Relaxed surfaces of Li19C48Ga8 (P-3m1)

Miller indices refer to the conventional cell with roughly a = 4.3 Å, c = 47.6 Å. A slab's termination, or an adsorbate's site, needn't be the most stable one. Unless it was free, the lattice is the bulk crystal's, which may come from another functional.

A (0001) slab (48 C, 8 Ga and 19 Li atoms), relaxed in r2SCAN+rVV10 with the first 57 atoms held:
75
Lattice="4.3013 0 0 -2.1506 3.725 0 0 0 59.7122" pbc="T T F"
Li 0 0 12.466
C 1.435 0 14.276
C 2.866 0 14.276
C -0.718 1.243 14.276
C 0.718 1.243 14.276
C -1.433 2.482 14.276
C 1.433 2.482 14.276
Li 0 0 16.086
C 1.435 0 17.893
C 2.866 0 17.893
C -0.718 1.243 17.893
C 0.718 1.243 17.893
C -1.433 2.482 17.893
C 1.433 2.482 17.893
Li 0 0 19.699
C 1.435 0 21.504
C 2.866 0 21.504
C -0.718 1.243 21.504
C 0.718 1.243 21.504
C -1.433 2.482 21.504
C 1.433 2.482 21.504
Li 0 0 23.311
C 1.435 0 25.121
C 2.866 0 25.121
C -0.718 1.243 25.121
C 0.718 1.243 25.121
C -1.433 2.482 25.121
C 1.433 2.482 25.121
Li 0 0 26.931
C 1.435 0 28.738
C 2.866 0 28.738
C -0.717 1.243 28.738
C 0.717 1.243 28.738
C -1.433 2.482 28.738
C 1.433 2.482 28.738
Li 0 0 30.548
C 1.434 0 32.367
C 2.868 0 32.367
C -0.717 1.242 32.367
C 0.717 1.242 32.367
C -1.434 2.483 32.367
C 1.434 2.483 32.367
Li 0 2.483 34.634
Ga 2.151 1.242 36.099
Ga 0 0 36.403
Li 0 2.483 37.539
Li 2.151 1.242 38.788
Li 0 0 39.437
Ga 0 2.483 40.382
Ga 2.151 1.242 41.424
Li 0 0 42.067
Li 0 2.483 43.038
Li 2.151 1.242 44.279
Li 0 0 45.249
Ga 0 2.483 45.893
Ga 2.151 1.242 46.934
Li 0 0 47.88
C 1.433 0 7
C 2.868 0 7
C -0.717 1.241 7
C 0.717 1.241 7
C -1.434 2.484 7
C 1.434 2.484 7
Li 0 0 8.836
C 1.435 0 10.662
C 2.866 0 10.662
C -0.718 1.243 10.662
C 0.718 1.243 10.662
C -1.433 2.482 10.662
C 1.433 2.482 10.662
Li 0 2.483 48.556
Li 2.151 1.242 49.74
Ga 0 0 50.891
Ga 0 2.483 51.293
Li 2.151 1.242 52.49

A (11-20) slab (240 C, 40 Ga and 95 Li atoms), relaxed in r2SCAN+rVV10 with the first 126 atoms held:
375
Lattice="7.45 0 0 0 47.9195 0 0 0 24.0976" pbc="T T F"
C 1.243 1.806 10.614
C 3.725 1.806 10.616
C 6.207 1.806 10.614
C 1.243 5.422 10.614
C 3.725 5.422 10.616
C 6.207 5.422 10.614
C 1.243 9.04 10.614
C 3.725 9.04 10.616
C 6.207 9.04 10.614
C 1.242 12.669 10.614
C 3.725 12.669 10.614
C 6.208 12.669 10.614
C 1.242 35.251 10.614
C 3.725 35.251 10.614
C 6.208 35.251 10.614
C 1.243 38.88 10.614
C 3.725 38.88 10.616
C 6.207 38.88 10.614
C 1.243 42.497 10.614
C 3.725 42.497 10.616
C 6.207 42.497 10.614
C 1.243 46.114 10.614
C 3.725 46.114 10.616
C 6.207 46.114 10.614
Li 0 0 11.331
Li 0 3.613 11.331
Li 0 7.233 11.331
Li 0 10.849 11.331
Li 2.483 14.936 11.331
Ga 4.967 16.401 11.331
Ga 0 16.705 11.331
Li 2.483 17.841 11.331
Li 4.967 19.089 11.331
Li 0 19.738 11.331
Ga 2.483 20.684 11.331
Ga 4.967 21.725 11.331
Li 0 22.369 11.331
Li 2.483 23.339 11.331
Li 4.967 24.581 11.331
Li 0 25.551 11.331
Ga 2.483 26.195 11.331
Ga 4.967 27.236 11.331
Li 0 28.181 11.331
Li 2.483 28.83 11.331
Li 4.967 30.079 11.331
Ga 0 31.215 11.331
Ga 2.483 31.519 11.331
Li 4.967 32.984 11.331
Li 0 37.07 11.331
Li 0 40.687 11.331
Li 0 44.307 11.331
C 1.243 1.806 12.049
C 3.725 1.806 12.047
C 6.207 1.806 12.049
C 1.243 5.422 12.049
C 3.725 5.422 12.047
C 6.207 5.422 12.049
C 1.243 9.04 12.049
C 3.725 9.04 12.047
C 6.207 9.04 12.049
C 1.242 12.669 12.048
C 3.725 12.669 12.048
C 6.208 12.669 12.048
C 1.242 35.251 12.048
C 3.725 35.251 12.048
C 6.208 35.251 12.048
C 1.243 38.88 12.049
C 3.725 38.88 12.047
C 6.207 38.88 12.049
C 1.243 42.497 12.049
C 3.725 42.497 12.047
C 6.207 42.497 12.049
C 1.243 46.114 12.049
C 3.725 46.114 12.047
C 6.207 46.114 12.049
C 0 1.806 12.766
C 2.482 1.806 12.764
C 4.968 1.806 12.764
C 0 5.422 12.766
C 2.482 5.422 12.764
C 4.968 5.422 12.764
C 0 9.04 12.766
C 2.482 9.04 12.764
C 4.968 9.04 12.764
C 0 12.669 12.765
C 2.483 12.669 12.765
C 4.967 12.669 12.765
C 0 35.251 12.765
C 2.483 35.251 12.765
C 4.967 35.251 12.765
C 0 38.88 12.766
C 2.482 38.88 12.764
C 4.968 38.88 12.764
C 0 42.497 12.766
C 2.482 42.497 12.764
C 4.968 42.497 12.764
C 0 46.114 12.766
C 2.482 46.114 12.764
C 4.968 46.114 12.764
Li 3.725 0 13.482
Li 3.725 3.613 13.482
Li 3.725 7.233 13.482
Li 3.725 10.849 13.482
Li 6.208 14.936 13.482
Ga 1.242 16.401 13.482
Ga 3.725 16.705 13.482
Li 6.208 17.841 13.482
Li 1.242 19.089 13.482
Li 3.725 19.738 13.482
Ga 6.208 20.684 13.482
Ga 1.242 21.725 13.482
Li 3.725 22.369 13.482
Li 6.208 23.339 13.482
Li 1.242 24.581 13.482
Li 3.725 25.551 13.482
Ga 6.208 26.195 13.482
Ga 1.242 27.236 13.482
Li 3.725 28.181 13.482
Li 6.208 28.83 13.482
Li 1.242 30.079 13.482
Ga 3.725 31.215 13.482
Ga 6.208 31.519 13.482
Li 1.242 32.984 13.482
Li 3.725 37.07 13.482
Li 3.725 40.687 13.482
Li 3.725 44.307 13.482
Li 3.725 0 6.567
Li 2.668 13.547 6.621
Li 2.36 23.576 6.555
Li 5.09 24.344 6.555
Li 4.782 34.372 6.621
Li 7.191 13.722 6.703
Li 7.396 21.59 6.651
Li 0.054 26.329 6.651
Li 0.259 34.198 6.703
Li 0 0 6.841
Li 0.16 3.535 6.808
Li 4.694 3.631 6.777
Li 2.737 7.076 6.771
Li 7.204 7.106 6.822
Li 4.964 10.673 6.817
Li 2.568 17.068 6.801
Li 5.43 18.914 6.794
Li 2.02 29.005 6.794
Li 4.882 30.852 6.801
Li 2.486 37.246 6.817
Li 0.246 40.813 6.822
Li 4.713 40.844 6.771
Li 2.756 44.289 6.777
Li 7.29 44.384 6.808
Li 2.496 10.638 6.889
Li 7.437 10.663 6.875
Ga 7.42 16.733 6.897
Ga 0.03 31.187 6.897
Li 0.013 37.257 6.875
Li 4.954 37.281 6.889
Ga 2.514 20.951 7.009
Ga 4.936 26.968 7.009
Ga 4.85 21.652 7.07
Ga 2.6 26.267 7.07
Ga 5.212 15.942 7.426
Ga 2.238 31.978 7.426
C 1.236 1.8 7.723
C 3.728 1.821 7.727
C 6.207 1.957 7.734
C 6.21 5.346 7.723
C 3.726 5.453 7.731
C 1.244 5.61 7.737
C 1.243 9.097 7.733
C 3.723 9.137 7.739
C 6.207 9.134 7.734
C 1.24 12.382 7.745
C 6.21 35.537 7.745
C 1.243 38.785 7.734
C 3.727 38.783 7.739
C 6.207 38.823 7.733
C 6.206 42.31 7.737
C 3.724 42.466 7.731
C 1.24 42.574 7.723
C 1.243 45.963 7.734
C 3.722 46.099 7.727
C 6.214 46.12 7.723
C 3.724 12.26 7.772
C 6.207 12.255 7.767
C 1.243 35.664 7.767
C 3.726 35.659 7.772
Li 0.808 19.102 8.127
Li 6.642 28.817 8.127
C 2.484 1.795 8.448
C 0.001 5.447 8.45
C -0.001 42.472 8.45
C 4.966 46.125 8.448
C 0.002 1.85 8.457
C 4.961 1.863 8.461
C 4.964 5.383 8.456
C 2.489 5.494 8.464
C 2.487 9.054 8.469
C 4.965 9.064 8.462
C 7.448 9.051 8.454
C 2.488 12.434 8.48
C 4.967 12.388 8.479
C 7.444 12.424 8.474
C 0.006 35.495 8.474
C 2.483 35.531 8.479
C 4.962 35.486 8.48
C 0.002 38.868 8.454
C 2.485 38.855 8.462
C 4.963 38.866 8.469
C 4.961 42.426 8.464
C 2.486 42.536 8.456
C 2.489 46.056 8.461
C 7.448 46.069 8.457
Li 3.585 19.577 9.016
Li 6.246 23.335 8.989
Li 1.204 24.584 8.989
Li 3.865 28.343 9.016
Ga 1.129 16.396 9.104
Ga 6.097 20.653 9.146
Ga 1.353 27.266 9.146
Ga 6.321 31.523 9.104
Ga 3.657 16.693 9.203
Ga 1.185 21.633 9.157
Li 3.635 22.36 9.19
Li 3.815 25.559 9.19
Ga 6.265 26.287 9.157
Ga 3.793 31.227 9.203
Li 6.162 17.748 9.263
Li 1.288 30.172 9.263
C 0 1.812 9.905
C 2.488 1.806 9.898
C 4.962 1.82 9.907
C 0.001 5.424 9.901
C 2.488 5.432 9.907
C 4.962 5.409 9.904
C -0.001 9.026 9.901
C 2.489 9.029 9.911
C 4.961 9.03 9.905
C 2.486 12.614 9.913
C 4.966 12.594 9.909
C 7.448 12.612 9.909
C 0.002 35.307 9.909
C 2.484 35.325 9.909
C 4.964 35.306 9.913
C 0.001 38.893 9.901
C 2.489 38.889 9.905
C 4.961 38.89 9.911
C 2.488 42.51 9.904
C 4.962 42.487 9.907
C 7.449 42.496 9.901
C 0 46.108 9.905
C 2.488 46.1 9.907
C 4.962 46.114 9.898
C 0 1.754 14.194
C 2.475 1.77 14.193
C 4.975 1.77 14.192
C 0.001 5.414 14.199
C 2.475 5.401 14.193
C 4.977 5.401 14.193
C 2.474 9 14.202
C 4.972 9.008 14.207
C 7.446 9.003 14.196
C 0.002 12.586 14.188
C 2.481 12.614 14.198
C 4.969 12.617 14.2
C 2.481 35.302 14.2
C 4.969 35.305 14.198
C 7.448 35.333 14.188
C 0.004 38.916 14.196
C 2.478 38.911 14.207
C 4.976 38.919 14.202
C 2.473 42.519 14.193
C 4.975 42.518 14.193
C 7.449 42.506 14.199
C 2.475 46.15 14.192
C 4.975 46.15 14.193
C 0 46.165 14.194
C 1.229 1.825 14.904
C 3.725 1.767 14.924
C 6.221 1.824 14.903
C 1.231 5.293 14.903
C 3.727 5.343 14.92
C 6.222 5.291 14.905
C 1.23 8.97 14.894
C 3.721 8.985 14.933
C 6.214 8.988 14.91
C 1.238 12.507 14.89
C 3.723 12.549 14.92
C 6.216 12.512 14.898
C 1.234 35.407 14.898
C 3.727 35.371 14.92
C 6.212 35.412 14.89
C 1.236 38.932 14.91
C 3.729 38.934 14.933
C 6.22 38.95 14.894
C 1.228 42.628 14.905
C 3.723 42.577 14.92
C 6.219 42.627 14.903
C 1.229 46.095 14.903
C 6.221 46.094 14.904
C 3.725 46.152 14.924
Ga 7.283 16.682 15.458
Ga 0.167 31.237 15.458
Ga 2.376 20.751 15.582
Ga 4.855 21.545 15.593
Ga 2.595 26.375 15.593
Ga 5.074 27.169 15.582
Ga 4.89 17.1 15.75
Li 2.345 17.609 15.723
Li 5.105 30.31 15.723
Ga 2.56 30.82 15.75
Li 7.358 22.126 15.844
Li 2.494 23.443 15.831
Li 4.956 24.476 15.831
Li 0.092 25.794 15.844
Li 7.111 19.407 15.908
Li 0.339 28.512 15.908
C 3.728 4.795 16.233
C 3.722 43.125 16.233
C 1.211 2.118 16.296
C 6.239 2.115 16.294
C 3.725 2.215 16.279
C 1.21 4.884 16.265
C 6.246 4.88 16.263
C 1.235 8.935 16.329
C 1.24 12.199 16.293
C 3.725 12.218 16.334
C 6.216 12.204 16.305
C 1.234 35.715 16.305
C 3.725 35.702 16.334
C 6.21 35.72 16.293
C 6.215 38.984 16.329
C 1.204 43.04 16.263
C 6.24 43.036 16.265
C 3.725 45.705 16.279
C 1.211 45.805 16.294
C 6.239 45.802 16.296
C 3.717 8.983 16.386
C 6.205 8.99 16.353
C 1.245 38.93 16.353
C 3.733 38.936 16.386
C 2.475 4.213 16.647
C 4.98 4.212 16.646
C 2.47 43.707 16.646
C 4.975 43.706 16.647
C 2.475 2.798 16.691
C 4.976 2.796 16.69
C 2.474 45.123 16.69
C 4.975 45.122 16.691
C -0.001 2.258 17.038
C 0.004 4.706 16.989
C 0.004 11.931 16.988
C 2.475 11.96 16.978
C 4.977 11.969 16.983
C 2.473 35.951 16.983
C 4.975 35.96 16.978
C 7.446 35.988 16.988
C 7.446 43.214 16.989
C 0.001 45.662 17.038
Li 0 0 17.05
C 2.464 8.943 17.081
C 7.448 8.981 17.073
C 4.968 9.086 17.066
Li 4.192 19.395 17.062
Li 3.258 28.525 17.062
C 2.482 38.834 17.066
C 0.002 38.939 17.073
C 4.986 38.977 17.081
Li 1.385 10.65 18.107
Li 6.065 37.269 18.107
Li 6.019 10.573 18.175
Li 1.431 37.346 18.175
Li 1.207 7.899 18.294
Li 6.243 40.02 18.294
Li 7.4 3.513 18.614
Li 0.05 44.407 18.614

A (10-10) slab (144 C, 24 Ga and 57 Li atoms), relaxed in r2SCAN+rVV10 with the first 75 atoms held:
225
Lattice="4.3013 0 0 0 47.9195 0 0 0 23.9957" pbc="T T F"
C 0.718 1.806 10.755
C 3.584 1.806 10.755
C 0.718 5.422 10.755
C 3.584 5.422 10.755
C 0.717 9.04 10.755
C 3.584 9.04 10.755
C 0.717 12.669 10.756
C 3.584 12.669 10.756
Ga 2.151 16.401 10.756
Li 2.151 19.089 10.756
Ga 2.151 21.725 10.756
Li 2.151 24.581 10.756
Ga 2.151 27.236 10.756
Li 2.151 30.079 10.756
Li 2.151 32.984 10.756
C 0.717 35.251 10.756
C 3.584 35.251 10.756
C 0.718 38.88 10.755
C 3.584 38.88 10.755
C 0.718 42.497 10.755
C 3.584 42.497 10.755
C 0.718 46.114 10.755
C 3.584 46.114 10.755
Li 0 0 11.998
C 1.435 1.806 11.998
C 2.866 1.806 11.998
Li 0 3.613 11.998
C 1.435 5.422 11.998
C 2.866 5.422 11.998
Li 0 7.233 11.998
C 1.435 9.04 11.998
C 2.866 9.04 11.998
Li 0 10.849 11.998
C 1.434 12.669 11.998
C 2.868 12.669 11.998
Ga 0 16.705 11.998
Li 0 19.738 11.998
Li 0 22.369 11.998
Li 0 25.551 11.998
Li 0 28.181 11.998
Ga 0 31.215 11.998
C 1.434 35.251 11.998
C 2.868 35.251 11.998
Li 0 37.07 11.998
C 1.435 38.88 11.998
C 2.866 38.88 11.998
Li 0 40.687 11.998
C 1.435 42.497 11.998
C 2.866 42.497 11.998
Li 0 44.307 11.998
C 1.435 46.114 11.998
C 2.866 46.114 11.998
C 0.718 1.806 13.241
C 3.584 1.806 13.241
C 0.718 5.422 13.241
C 3.584 5.422 13.241
C 0.718 9.04 13.241
C 3.584 9.04 13.241
C 0.717 12.669 13.24
C 3.584 12.669 13.24
Li 2.151 14.936 13.24
Li 2.151 17.841 13.24
Ga 2.151 20.684 13.24
Li 2.151 23.339 13.24
Ga 2.151 26.195 13.24
Li 2.151 28.83 13.24
Ga 2.151 31.519 13.24
C 0.717 35.251 13.24
C 3.584 35.251 13.24
C 0.717 38.88 13.241
C 3.584 38.88 13.241
C 0.718 42.497 13.241
C 3.584 42.497 13.241
C 0.718 46.114 13.241
C 3.584 46.114 13.241
Li 0 35.301 5.746
Li 0 17.793 6.018
Li 2.151 0.361 6.123
Li 2.151 41.009 6.065
Li 2.151 44.62 6.095
Li 2.151 4.076 6.171
Li 2.151 7.856 6.227
Li 0 23.118 6.157
Li 2.151 37.367 6.194
Ga 0 15.248 6.34
Li 2.151 11.944 6.816
Li 0 30.558 6.839
Ga 0 20.418 7.047
Ga 0 25.702 7.02
C 1.488 2.235 7.122
C 2.813 2.235 7.122
C 1.488 5.99 7.14
C 2.814 5.99 7.14
C 1.461 35.63 7.08
C 2.841 35.63 7.08
C 1.489 39.253 7.119
C 2.812 39.253 7.119
C 1.489 42.828 7.114
C 2.813 42.828 7.114
C 1.489 46.468 7.115
C 2.813 46.468 7.115
C 1.491 9.816 7.183
C 2.81 9.816 7.183
C 1.429 14.165 7.431
C 2.872 14.165 7.431
Li 2.151 19.054 7.792
Li 2.151 27.619 7.859
Ga 2.151 16.37 7.969
Li 2.151 21.748 8.098
Li 2.151 24.877 8.091
C 0.709 2.043 8.307
C 3.592 2.043 8.307
C 0.709 5.737 8.315
C 3.592 5.737 8.315
C 0.707 9.478 8.335
C 3.594 9.478 8.335
Ga 2.151 30.81 8.274
C 0.723 35.423 8.295
C 3.578 35.423 8.295
C 0.709 39.077 8.304
C 3.592 39.077 8.304
C 0.709 42.681 8.302
C 3.592 42.681 8.302
C 0.709 46.308 8.303
C 3.593 46.308 8.303
C 0.72 13.338 8.392
C 3.581 13.338 8.392
Li 0 17.754 9.271
Li 0 23.282 9.322
Li 0 28.748 9.374
Ga 0 31.378 9.439
C 1.435 1.896 9.517
C 2.866 1.896 9.517
C 1.435 5.543 9.519
C 2.866 5.543 9.519
C 1.437 9.207 9.525
C 2.865 9.207 9.525
C 1.44 12.863 9.538
C 2.861 12.863 9.538
Ga 0 20.621 9.526
Ga 0 26.147 9.492
C 1.432 35.309 9.518
C 2.869 35.309 9.518
C 1.434 38.953 9.516
C 2.867 38.953 9.516
C 1.435 42.567 9.516
C 2.866 42.567 9.516
C 1.435 46.187 9.516
C 2.866 46.187 9.516
Li 0 15.02 9.675
Li 0 32.9 14.32
C 1.435 1.732 14.48
C 2.866 1.732 14.48
C 1.435 5.352 14.48
C 2.866 5.352 14.48
C 1.434 8.966 14.479
C 2.867 8.966 14.479
C 1.432 12.611 14.478
C 2.869 12.611 14.478
Ga 0 21.772 14.504
Ga 0 27.298 14.47
C 1.44 35.057 14.457
C 2.861 35.057 14.457
C 1.437 38.712 14.471
C 2.865 38.712 14.471
C 1.435 42.377 14.477
C 2.866 42.377 14.477
C 1.435 46.023 14.479
C 2.866 46.023 14.479
Ga 0 16.542 14.557
Li 0 19.172 14.621
Li 0 24.638 14.674
Li 0 30.165 14.725
C 0.72 34.581 15.604
C 3.581 34.581 15.604
C 0.709 1.611 15.692
C 3.593 1.611 15.692
C 0.709 5.239 15.693
C 3.592 5.239 15.693
C 0.709 8.842 15.692
C 3.592 8.842 15.692
C 0.723 12.496 15.7
C 3.578 12.496 15.7
Ga 2.151 17.109 15.722
C 0.707 38.442 15.66
C 3.594 38.442 15.66
C 0.709 42.183 15.681
C 3.592 42.183 15.681
C 0.709 45.876 15.689
C 3.592 45.876 15.689
Li 2.151 23.042 15.905
Li 2.151 26.172 15.897
Ga 2.151 31.549 16.027
Li 2.151 20.301 16.137
Li 2.151 28.866 16.204
C 1.429 33.755 16.565
C 2.872 33.755 16.565
C 1.491 38.103 16.813
C 2.81 38.103 16.813
C 1.489 1.452 16.881
C 2.813 1.452 16.881
C 1.489 5.091 16.882
C 2.813 5.091 16.882
C 1.489 8.666 16.876
C 2.812 8.666 16.876
C 1.461 12.29 16.916
C 2.841 12.29 16.916
Ga 0 27.501 16.949
C 1.488 41.93 16.856
C 2.814 41.93 16.856
C 1.488 45.684 16.874
C 2.813 45.684 16.874
Ga 0 22.218 16.976
Li 0 17.361 17.156
Li 2.151 35.976 17.18
Ga 0 32.672 17.655
Li 2.151 10.552 17.802
Li 0 24.801 17.839
Li 2.151 40.064 17.768
Li 2.151 43.843 17.825
Li 2.151 3.299 17.901
Li 2.151 6.91 17.93
Li 2.151 47.558 17.873
Li 0 30.127 17.978
Li 0 12.618 18.25

A (01-12) slab (144 C, 24 Ga and 57 Li atoms), relaxed in r2SCAN+rVV10 with the first 86 atoms held:
225
Lattice="4.3013 0 0 0 48.4952 0 0 0 25.0089" pbc="T T F"
C 0.716 5.93 10.433
C 3.586 5.93 10.433
C 1.434 13.281 10.547
C 2.867 13.281 10.547
Li 0 28.991 10.617
Li 2.151 4.142 10.711
Li 2.151 19.816 10.787
C 0.717 36.168 10.758
C 3.584 36.168 10.758
C 1.433 43.519 10.871
C 2.868 43.519 10.871
C 0.716 2.356 10.988
C 3.586 2.356 10.988
Li 0 26.392 11.021
C 1.433 9.696 11.105
C 2.868 9.696 11.105
Ga 2.151 17.16 11.2
Li 2.151 0.572 11.266
Ga 2.151 32.48 11.331
C 1.433 39.944 11.427
C 2.868 39.944 11.427
Li 0 23.248 11.51
C 0.716 47.283 11.543
C 3.586 47.283 11.543
C 1.433 6.121 11.661
C 2.868 6.121 11.661
Li 2.151 29.823 11.744
C 0.717 13.472 11.773
C 3.584 13.472 11.773
Li 2.151 45.497 11.821
Li 0 20.648 11.914
C 1.434 36.358 11.985
C 2.867 36.358 11.985
Ga 2.151 27.219 12.149
C 0.716 43.71 12.099
C 3.586 43.71 12.099
C 1.433 2.547 12.216
C 2.868 2.547 12.216
C 0.717 9.886 12.33
C 3.584 9.886 12.33
Li 0 34.118 12.333
Ga 0 17.651 12.38
Li 2.151 41.921 12.377
Li 2.151 24.397 12.588
C 0.716 40.135 12.654
C 3.586 40.135 12.654
Li 0 31.248 12.78
C 1.433 47.474 12.771
C 2.868 47.474 12.771
C 0.718 6.311 12.886
C 3.584 6.311 12.886
Li 2.151 38.347 12.933
C 1.434 13.663 13
C 2.868 13.663 13
Ga 2.151 21.773 12.996
Ga 0 28.439 13.216
C 0.717 36.549 13.212
C 3.584 36.549 13.212
Li 0 11.865 13.28
C 1.433 43.901 13.327
C 2.868 43.901 13.327
C 0.718 2.738 13.441
C 3.584 2.738 13.441
Li 2.151 18.964 13.433
C 1.435 10.077 13.558
C 2.866 10.077 13.558
Li 0 25.815 13.624
Li 0 8.291 13.835
Ga 2.151 32.561 13.832
Li 2.151 16.094 13.879
C 1.433 40.326 13.883
C 2.868 40.326 13.883
C 0.718 47.665 13.996
C 3.584 47.665 13.996
C 1.435 6.502 14.114
C 2.866 6.502 14.114
Ga 0 22.993 14.063
C 0.717 13.853 14.227
C 3.584 13.853 14.227
Li 2.151 29.563 14.298
Li 0 4.714 14.392
C 1.434 36.74 14.439
C 2.868 36.74 14.439
Li 0 20.388 14.468
C 0.718 44.091 14.551
C 3.584 44.091 14.551
Ga 0 34.448 6.049
Li 0 41.097 6.556
Li 0 37.426 6.818
Li 0 3.639 6.877
Ga 0 13.634 6.851
Li 0 45.495 6.92
Li 0 0.06 6.97
Li 2.151 26.421 7.042
Li 2.151 7.277 7.052
Li 2.151 10.825 7.115
Li 0 16.333 7.098
C 1.435 35.55 7.089
C 2.866 35.55 7.089
C 0.656 43.12 7.24
C 3.645 43.12 7.24
C 1.482 1.919 7.323
C 2.819 1.919 7.323
C 0.665 9.101 7.489
C 3.636 9.101 7.489
Li 2.151 22.249 7.713
C 0.662 39.364 7.804
C 3.64 39.364 7.804
C 1.471 46.894 7.848
C 2.831 46.894 7.848
Li 0 29.057 7.922
C 0.664 5.663 7.994
C 3.637 5.663 7.994
C 1.448 12.862 8.102
C 2.854 12.862 8.102
Li 2.151 19.476 8.083
C 0.735 35.795 8.323
C 3.567 35.795 8.323
C 1.443 43.261 8.426
C 2.858 43.261 8.426
C 0.715 2.018 8.525
C 3.586 2.018 8.525
Ga 0 26.515 8.521
Li 2.151 33.802 8.619
C 1.433 9.277 8.686
C 2.868 9.277 8.686
Ga 2.151 16.846 8.777
Li 0 23.843 8.846
C 1.442 39.543 8.995
C 2.859 39.543 8.995
C 0.72 46.993 9.063
C 3.581 46.993 9.063
C 1.435 5.758 9.205
C 2.866 5.758 9.205
Ga 0 21.184 9.219
Li 2.151 30.716 9.165
C 0.731 13.015 9.344
C 3.57 13.015 9.344
Ga 2.151 27.885 9.373
C 1.436 35.994 9.545
C 2.866 35.994 9.545
C 0.714 43.38 9.639
C 3.587 43.38 9.639
Li 0 18.323 9.68
C 1.436 2.172 9.755
C 2.866 2.172 9.755
C 0.714 9.486 9.901
C 3.587 9.486 9.901
Li 2.151 25.251 9.862
Ga 0 31.831 10.17
C 0.716 39.742 10.2
C 3.586 39.742 10.2
Li 0 15.487 10.253
Ga 2.151 22.384 10.322
C 1.432 47.121 10.299
C 2.869 47.121 10.299
C 1.431 2.823 14.676
C 2.87 2.823 14.676
C 0.719 10.331 14.786
C 3.582 10.331 14.786
Li 2.151 26.99 14.903
Ga 0 17.737 14.975
Li 2.151 23.835 15.041
Ga 0 33.059 15.064
C 0.715 40.478 15.113
C 3.587 40.478 15.113
C 1.436 47.769 15.215
C 2.865 47.769 15.215
C 0.72 6.777 15.337
C 3.581 6.777 15.337
C 1.438 14.056 15.444
C 2.864 14.056 15.444
Li 0 30.426 15.531
C 0.717 36.964 15.654
C 3.585 36.964 15.654
C 1.443 44.246 15.764
C 2.859 44.246 15.764
C 0.716 2.773 15.915
C 3.585 2.773 15.915
C 1.431 10.646 15.987
C 2.87 10.646 15.987
Li 2.151 21.143 16.018
Ga 2.151 18.364 16.059
Ga 0 27.876 16.165
C 1.444 40.608 16.324
C 2.857 40.608 16.324
C 0.718 47.822 16.445
C 3.583 47.822 16.445
C 1.437 7.188 16.505
C 2.864 7.188 16.505
Li 0 25.075 16.495
Li 2.151 31.84 16.512
Li 2.151 34.971 16.592
C 0.711 14.289 16.65
C 3.59 14.289 16.65
Ga 0 22.433 16.731
C 1.478 37.278 16.829
C 2.824 37.278 16.829
Ga 2.151 29.091 16.906
C 0.659 44.34 16.961
C 3.642 44.34 16.961
C 1.494 2.543 17.083
C 2.807 2.543 17.083
C 0.679 10.955 17.163
C 3.622 10.955 17.163
Li 0 19.567 17.249
C 0.658 7.757 17.541
C 3.643 7.757 17.541
Ga 2.151 23.592 17.475
C 0.654 40.743 17.509
C 3.647 40.743 17.509
Ga 0 32.903 17.574
Li 0 16.236 17.737
C 1.484 47.833 17.654
C 2.817 47.833 17.654
C 1.49 14.644 17.802
C 2.811 14.644 17.802
Li 2.151 26.557 17.771
Li 0 38.483 17.967
Li 2.151 9.434 18.122
Li 2.151 12.349 18.106
Li 0 46.238 18.127
Li 0 1.079 18.185
Li 0 30.08 18.292
Li 0 42.709 18.273
